Relaxed crystal structures

PbI2 (Cmce), relaxed in PBE:
{"group": "Cmce", "cell": {"a": 4.676, "b": 8.09, "c": 16.056}, "sites": [["Pb", "4a", 0, 0, 0], ["I", "8f", 0, 0.1665, 0.3842]]}

PbI2 (I4/mmm), relaxed in PBE:
{"group": "I4/mmm", "cell": {"a": 4.061, "c": 15.801}, "sites": [["Pb", "2a", 0, 0, 0], ["I", "4e", 0, 0, 0.3785]]}

PbI2 (Fm-3m), relaxed in PBE:
{"group": "Fm-3m", "cell": {"a": 7.966}, "sites": [["Pb", "4a", 0, 0, 0], ["I", "8c", 0.25, 0.25, 0.25]]}

PbI2 (P-62m), relaxed in PBE:
{"group": "P-62m", "cell": {"a": 8.822, "c": 4.998}, "sites": [["Pb", "1b", 0, 0, 0.5], ["Pb", "2c", "1/3", "2/3", 0], ["I", "3f", 0.2572, 0, 0], ["I", "3g", 0.5943, 0, 0.5]]}

PbI2 (Pa-3), relaxed in PBE:
{"group": "Pa-3", "cell": {"a": 8.033}, "sites": [["Pb", "4a", 0, 0, 0], ["I", "8c", 0.3462, 0.3462, 0.3462]]}

PbI2 (P-62c), relaxed in PBE:
{"group": "P-62c", "cell": {"a": 8.522, "c": 12.079}, "sites": [["Pb", "2b", 0, 0, 0.25], ["Pb", "4f", "1/3", "2/3", 0.0779], ["I", "6g", 0.2674, 0, 0], ["I", "6h", 0.0189, 0.6217, 0.25]]}

PbI2 (Fd-3m), relaxed in PBE:
{"group": "Fd-3m", "origin": 2, "cell": {"a": 13.252}, "sites": [["Pb", "16c", 0, 0, 0], ["I", "32e", 0.2473, 0.2473, 0.2473]]}

PbI2 (P21/c), relaxed in PBE:
{"group": "P2_1/c", "cell": {"a": 7.949, "b": 8.208, "c": 8.278, "beta": 98.92}, "sites": [["Pb", "4e", 0.2851, 0.0507, 0.1623], ["I", "4e", 0.0762, 0.354, 0.3226], ["I", "4e", 0.4286, 0.7626, 0.4907]]}
